Relaxed surfaces of GaIn3O6 (R3)

Miller indices refer to the conventional cell with roughly a = 5.4 Å, c = 14.3 Å. A slab's termination, or an adsorbate's site, needn't be the most stable one. Unless it was free, the lattice is the bulk crystal's, which may come from another functional.

A (0001) slab (3 Ga, 9 In and 18 O atoms), relaxed in r2SCAN with the first 12 atoms held:
30
Lattice="5.3793 0 0 -2.6897 4.6586 0 0 0 27.9589" pbc="T T F"
In 0 0 11.3
Ga 0 3.106 11.914
O -0.712 1.51 12.818
O 1.738 3.287 12.818
O -1.026 4.52 12.818
In 2.69 1.553 13.618
In 0 0 14.363
O 3.491 0.238 15.265
O 1.15 1.517 15.265
O 3.428 2.904 15.265
In 0 3.106 16.044
Ga 2.69 1.553 16.659
Ga 0 0 7.923
O 1.768 0.112 8.027
O 4.398 1.475 8.027
O 1.903 3.072 8.027
In 0 3.106 8.915
In 2.69 1.553 9.412
O 0.827 1.765 10.467
O -1.575 3.06 10.467
O 0.748 4.493 10.467
O -0.961 1.697 17.56
O 1.7 2.978 17.56
O -0.739 4.642 17.56
In 0 0 18.567
In 0 3.106 19.054
O 0.718 1.436 20.018
O -1.804 3.319 20.018
O 1.087 4.562 20.018
In 2.69 1.553 20.123

A (01-12) slab (3 Ga, 9 In and 18 O atoms), relaxed in r2SCAN with the first 10 atoms held:
30
Lattice="5.3793 0 0 0 5.6706 0 0 0 24.5463" pbc="T T F"
O 4.667 4.078 11.068
O 3.428 1.218 11.241
In 0 1.981 11.5
In 2.69 4.771 11.47
O 1.15 0.458 12.402
O 1.664 3.175 12.447
Ga 2.69 1.645 13.135
In 0 4.544 13.177
O 4.428 2.5 13.478
O 3.491 5.428 13.472
O 1.993 0.87 7.24
O 0.734 3.706 7.328
In 0.136 1.7 7.646
In 2.581 4.561 7.661
O 3.833 3.012 8.392
O 4.37 0.064 8.45
Ga 0.001 4.198 9.201
In 2.723 1.428 9.27
O 0.817 2.312 9.609
O 1.728 5.043 9.613
O 1.969 1.548 14.938
O 0.775 4.346 15.078
In 5.352 2.222 15.427
In 2.745 5.118 15.444
O 4.379 0.593 16.437
O 3.819 3.54 16.378
Ga 0.195 4.773 16.88
In 2.553 1.995 17.059
O 1.748 0.073 17.312
O 0.787 3.026 17.376

A (10-17) slab (6 Ga, 18 In and 36 O atoms), relaxed in r2SCAN with the first 24 atoms held:
60
Lattice="5.3793 0 0 -2.6897 11.8604 0 0 0 26.5624" pbc="T T F"
O -0.712 4.779 11.279
In 2.69 1.286 11.41
O 0.801 11.193 11.409
Ga 0 2.955 11.468
O 1.664 6.289 11.938
O 0.738 1.158 12.206
In 2.69 11.05 12.33
O -0.951 7.42 12.431
In 0 9.329 12.392
O 3.84 2.43 12.761
O 1.978 9.048 13.142
O 0.801 3.602 13.272
In 0 5.555 13.274
Ga 2.69 7.224 13.332
O -1.026 10.559 13.802
O 3.428 5.428 14.069
In 2.69 3.46 14.194
In 0 1.738 14.255
O 1.738 11.689 14.295
O 1.15 6.7 14.624
O 1.978 1.458 15.006
O 3.491 7.872 15.136
In 2.69 9.825 15.137
Ga 0 11.494 15.195
O 3.97 0.928 7.171
O 0.965 2.418 7.673
In 2.902 2.199 8.26
In 0.071 0.593 8.479
O 3.536 4.182 8.498
In 0.169 4.011 8.579
O 1.896 10.483 8.765
O 1.072 5.743 9.059
O 1.984 0.288 9.344
O 3.544 7.003 9.554
In 2.682 8.791 9.666
Ga 0.261 10.6 9.699
O 4.402 1.902 10.092
In 2.712 5.09 10.276
O 0.676 8.757 10.299
O 1.648 3.17 10.518
In -0.006 6.766 10.487
O -1.524 9.992 10.923
O 4.265 2.934 15.676
O 0.761 9.712 16.01
In 2.738 6.023 16.071
O 1.823 4.102 16.2
In 0.013 7.667 16.235
O -1.548 11.085 16.443
Ga 0.027 3.95 16.768
O -0.724 5.613 16.881
O 3.63 0.439 17.03
In 2.462 2.129 17.022
O 1.75 7.24 17.502
O 0.548 2.472 17.829
In 0.051 0.294 18.043
O -0.951 8.558 18.019
In -0.046 10.489 18.043
Ga 2.651 8.627 18.183
O 1.91 10.147 18.75
O 1.744 0.136 19.1

A (10-14) slab (4 Ga, 12 In and 24 O atoms), relaxed in r2SCAN with the first 18 atoms held:
40
Lattice="5.3793 0 0 0 7.8162 0 0 0 25.7725" pbc="T T F"
O 3.491 6.945 10.774
O 1.738 3.037 10.868
In 2.69 1.025 11.241
In 2.69 4.901 11.284
In 0 6.587 11.635
Ga 0 2.632 11.696
O 4.667 4.449 11.946
O 0.738 0.712 11.983
O 3.84 1.815 12.826
O 1.664 5.759 12.947
O 0.801 2.831 13.602
O 4.428 6.739 13.695
In 0 0.787 14.112
In 0 4.728 14.069
In 2.69 2.473 14.463
Ga 2.69 6.335 14.523
O 1.978 0.335 14.774
O 3.428 4.414 14.811
O 3.813 2.032 7.217
O 0.8 3.335 7.997
O 4.489 6.998 8.07
In 5.294 1.239 8.31
In 5.311 5.08 8.478
In 2.677 2.836 8.656
O 1.865 0.641 9.028
Ga 2.843 6.813 8.991
O 3.329 4.848 9.102
O 1.157 5.937 9.979
O 4.337 2.013 10.163
O 1.195 5.59 15.631
O 4.287 1.572 15.793
O 1.853 2.622 16.544
O 3.673 6.597 16.594
In 2.558 0.515 16.864
In 2.759 4.54 17.029
Ga 0.079 2.294 17.101
In 0.14 6.152 17.457
O 4.683 3.878 17.576
O 0.648 0.561 17.718
O 1.735 5.543 18.482
